Relaxed crystal structures

Th3WN6 (R-3m), relaxed in r2SCAN:
{"group": "R-3m", "cell": {"a": 7.289, "c": 9.952}, "sites": [["Th", "9d", 0.5, 0, 0.5], ["W", "3b", 0, 0, 0.5], ["N", "18h", 0.1416, 0.8584, 0.6004]]}

Th3WN6 (P1), relaxed in r2SCAN:
{"group": "P1", "cell": {"a": 4.013, "b": 6.39, "c": 5.832, "alpha": 91.4, "beta": 88.16, "gamma": 93.13}, "sites": [["W", "1a", 0.08, 0.33, 0.24], ["Th", "1a", 0.4738, 0.8404, 0.2294], ["Th", "1a", -0.0489, 0.6715, 0.7278], ["Th", "1a", 0.456, 0.2001, 0.7426], ["N", "1a", -0.018, 0.3327, 0.5862], ["N", "1a", 0.4562, 0.8444, 0.6362], ["N", "1a", 0.9472, 0.6579, 0.3138], ["N", "1a", 0.478, 0.2221, 0.3173], ["N", "1a", 0.9733, 0.0864, 0.0328], ["N", "1a", 0.3311, 0.4996, -0.011]]}

AlWN3 (Cc), relaxed in r2SCAN:
{"group": "Cc", "cell": {"a": 9.881, "b": 5.993, "c": 5.392, "beta": 89.22}, "sites": [["W", "4a", 0.177, 0.1538, 0.2815], ["Al", "4a", 0.822, 0.1405, 0.2833], ["N", "4a", 0.2229, 0.1262, 0.6255], ["N", "4a", 0.7716, 0.1186, 0.6167], ["N", "4a", 0.003, 0.1906, 0.245]]}

LaWN3 (Ima2), relaxed in r2SCAN:
{"group": "Ima2", "cell": {"a": 7.802, "b": 5.758, "c": 5.77}, "sites": [["W", "4a", 0, 0, 0.04], ["La", "4b", 0.25, 0.4939, 0.0357], ["N", "4b", 0.25, 0.0603, -0.0203], ["N", "8c", 0.971, 0.2472, 0.2431]]}

YWN3 (Ima2), relaxed in r2SCAN:
{"group": "Ima2", "cell": {"a": 7.638, "b": 5.62, "c": 5.631}, "sites": [["W", "4a", 0, 0, 0.04], ["Y", "4b", 0.25, 0.5037, 0.0445], ["N", "4b", 0.25, 0.0947, 0.9768], ["N", "8c", 0.9496, 0.2469, 0.2485]]}
